Relaxed structures: Cmcm CaSO4(100) on P42/nmc HfO2(101)

1 cell of CaSO4(100) on 2 of HfO2(101), with [010] along [10-1]; the film is strained by +2.3% and +1.4% in the plane and −0.5% along its normal. The learned potential PET-MAD placed the film on the substrate, for up to three pairs of terminations. DFT then relaxed up to 6 Å on each side of the interface, with the rest of the substrate held and the rest of the film rigid, and the same atoms of each slab alone.

The interface (12 Ca, 28 Hf, 104 O and 12 S atoms), relaxed in r2SCAN+rVV10:
156
Lattice="0 6.265 0 -7.1284 0 0 0 0 53.76" pbc="T T F"
O -5.362 5.683 6.745
O -1.798 5.683 6.745
O -3.564 2.238 6.948
O 0 2.238 6.948
Hf -5.352 1.302 7.579
Hf -1.788 1.302 7.579
Hf -7.116 4.524 7.676
Hf -3.552 4.524 7.676
O -5.343 3.644 8.26
O -1.779 3.644 8.26
O -3.57 0.114 8.505
O -0.006 0.114 8.505
O -5.35 1.509 9.647
O -1.786 1.509 9.647
O -7.126 4.261 9.91
O -3.562 4.261 9.91
Hf -7.127 0.277 10.549
Hf -3.563 0.277 10.549
Hf -5.347 3.38 10.505
Hf -1.783 3.38 10.505
O -5.346 5.679 11.133
O -1.782 5.679 11.133
O -3.564 2.149 11.4
O 0 2.149 11.4
O -5.346 3.565 12.589
O -1.782 3.565 12.589
O -3.564 0.022 12.874
O 0 0.022 12.874
Hf -3.564 2.3 13.464
Hf 0 2.3 13.464
Hf -5.346 5.433 13.464
Hf -1.782 5.433 13.464
O -5.346 1.446 14.055
O -1.782 1.446 14.055
O -3.564 4.168 14.339
O 0 4.168 14.339
O -5.346 5.593 15.521
O -1.782 5.593 15.521
O -3.564 2.05 15.805
O 0 2.05 15.805
Hf -5.346 1.196 16.396
Hf -1.782 1.196 16.396
Hf -3.564 4.328 16.396
Hf 0 4.328 16.396
O -5.346 3.474 16.986
O -1.782 3.474 16.986
O -3.564 6.196 17.27
O 0 6.196 17.27
O -5.346 1.356 18.452
O -1.782 1.356 18.452
O -3.564 4.077 18.736
O 0 4.077 18.736
Hf -3.564 0.091 19.327
Hf 0 0.091 19.327
Hf -5.346 3.223 19.327
Hf -1.782 3.223 19.327
O -5.346 5.502 19.918
O -1.782 5.502 19.918
O -3.564 1.959 20.202
O 0 1.959 20.202
O -5.344 3.398 21.366
O -1.774 3.363 21.393
O -3.532 6.095 21.681
O -0.04 6.123 21.699
Hf -1.783 5.211 22.236
Hf -3.599 2.097 22.251
Hf -0.001 2.098 22.28
Hf -5.341 5.265 22.296
O -5.349 1.216 22.76
O -1.82 1.387 23.027
O -7.043 3.989 23.138
O -3.644 3.927 23.171
O -1.8 5.409 24.218
O -5.269 5.455 24.385
O -7.027 1.86 24.659
O -3.733 1.797 24.862
Hf -3.584 4.111 25.225
Hf -0.03 4.16 25.165
Hf -1.828 0.955 25.251
Hf -5.476 0.905 25.423
O -1.768 3.248 25.673
O -0.145 5.965 26.077
O -5.419 3.536 26.152
O -3.202 5.788 26.27
O -5.406 1.192 27.535
O -1.77 1.352 27.467
O -3.089 3.241 28.291
Ca -1.977 5.464 28.356
S -1.888 2.398 28.514
O -0.718 3.304 28.456
Ca -5.466 3.495 28.56
S -5.488 0.319 28.767
O -4.318 5.7 28.829
O -6.689 5.75 28.753
O -1.972 1.664 29.78
O -5.504 1.295 29.871
O -2.024 4.576 30.835
O -5.569 4.333 30.86
O -3.205 0.085 32.028
O -0.828 0.078 32.02
S -2.019 5.459 32.023
Ca -5.582 0.379 32.11
Ca -2.015 2.325 32.069
O -6.769 2.604 32.087
O -4.39 2.616 32.123
S -5.584 3.49 32.072
O -5.606 4.412 33.235
O -2.017 4.589 33.234
O -5.603 1.279 34.321
O -2.013 1.456 34.32
S -5.597 0.392 35.505
S -2.023 2.342 35.504
O -3.21 3.234 35.505
O -0.831 3.217 35.506
Ca -5.595 3.55 35.504
Ca -2.024 5.448 35.505
O -6.788 5.783 35.504
O -4.409 5.765 35.509
O -5.606 1.28 36.689
O -2.017 1.456 36.688
O -5.603 4.411 37.775
O -2.013 4.589 37.774
O -3.21 0.102 38.959
O -0.831 0.085 38.959
Ca -5.595 0.418 38.958
Ca -2.024 2.315 38.958
O -4.409 2.633 38.962
O -6.788 2.65 38.957
S -5.597 3.525 38.959
S -2.023 5.475 38.958
O -5.606 4.412 40.142
O -2.017 4.589 40.141
O -5.603 1.279 41.228
O -2.013 1.456 41.227
S -5.594 0.389 42.411
S -2.025 2.345 42.411
O -3.217 3.224 42.402
O -0.838 3.229 42.421
Ca -5.593 3.541 42.419
Ca -2.03 5.457 42.418
O -6.783 5.773 42.419
O -4.405 5.774 42.405
O -5.587 1.266 43.606
O -2.034 1.469 43.606
O -5.586 4.263 44.664
O -2.031 4.736 44.661
Ca -5.592 0.345 45.801
Ca -2.029 2.382 45.804
O -3.206 0.129 46.03
O -0.849 0.127 46.026
O -6.771 2.605 46.023
O -4.415 2.603 46.032
S -5.592 3.519 45.96
S -2.028 5.478 45.959
O -5.596 4.525 47.017
O -2.028 4.471 47.015

The strained slab of Cmcm CaSO4(100) alone (12 Ca, 48 O and 12 S atoms), relaxed in r2SCAN+rVV10:
72
Lattice="0 6.265 0 -7.1284 0 0 0 0 33.6" pbc="T T F"
O -2.044 1.344 7.015
O -5.612 1.384 7.015
O -3.225 3.261 8.006
O -0.867 3.26 8.011
O -6.789 5.733 8.012
O -4.431 5.731 8.006
S -5.609 0.381 8.075
S -2.046 2.347 8.075
Ca -5.61 3.474 8.223
Ca -2.046 5.519 8.222
O -5.605 1.129 9.37
O -2.05 1.599 9.37
O -5.606 4.391 10.424
O -2.05 4.603 10.423
O -3.233 0.094 11.628
O -0.856 0.098 11.612
Ca -5.61 0.4 11.612
Ca -2.045 2.329 11.612
O -6.799 2.631 11.614
O -4.421 2.636 11.628
S -5.612 3.515 11.622
S -2.043 5.48 11.621
O -5.621 4.409 12.804
O -2.032 4.586 12.803
O -5.618 1.275 13.89
O -2.028 1.453 13.889
S -5.612 0.389 15.074
S -2.037 2.339 15.073
O -3.225 3.231 15.074
O -0.846 3.214 15.075
Ca -5.609 3.547 15.073
Ca -2.039 5.445 15.073
O -6.803 5.779 15.072
O -4.424 5.762 15.078
O -5.621 1.276 16.258
O -2.032 1.453 16.256
O -5.618 4.408 17.343
O -2.028 4.585 17.342
O -3.225 0.098 18.527
O -0.846 0.082 18.528
Ca -5.609 0.414 18.526
Ca -2.039 2.312 18.527
O -6.803 2.647 18.526
O -4.424 2.63 18.531
S -5.612 3.521 18.528
S -2.037 5.472 18.526
O -5.621 4.409 19.711
O -2.032 4.586 19.71
O -5.618 1.275 20.797
O -2.028 1.453 20.796
S -5.609 0.386 21.98
S -2.04 2.342 21.979
O -3.231 3.22 21.971
O -0.853 3.226 21.99
Ca -5.607 3.538 21.987
Ca -2.045 5.454 21.987
O -6.798 5.77 21.988
O -4.42 5.77 21.974
O -5.601 1.263 23.175
O -2.049 1.465 23.175
O -5.601 4.26 24.233
O -2.046 4.733 24.23
Ca -5.606 0.342 25.369
Ca -2.044 2.378 25.373
S -5.607 3.516 25.529
S -2.043 5.475 25.527
O -3.22 0.126 25.599
O -0.864 0.124 25.595
O -6.786 2.602 25.592
O -4.43 2.6 25.601
O -5.61 4.522 26.586
O -2.043 4.468 26.584
